Relaxed surfaces of GeBi2Se4 (R-3m)

Miller indices refer to the conventional cell with roughly a = 4.1 Å, c = 38.2 Å. A slab's termination, or an adsorbate's site, needn't be the most stable one. Unless it was free, the lattice is the bulk crystal's, which may come from another functional.

A (0001) slab (2 Bi, 1 Ge and 4 Se atoms), relaxed in r2SCAN+D4:
7
Lattice="4.1083 0 0 -2.0541 3.5579 0 0 0 24.7085" pbc="T T F"
Se 0 0 7.248
Bi 0 2.372 8.796
Se 2.054 1.186 10.783
Ge 0 0 12.354
Se 0 2.372 13.925
Bi 2.054 1.186 15.912
Se 0 0 17.461
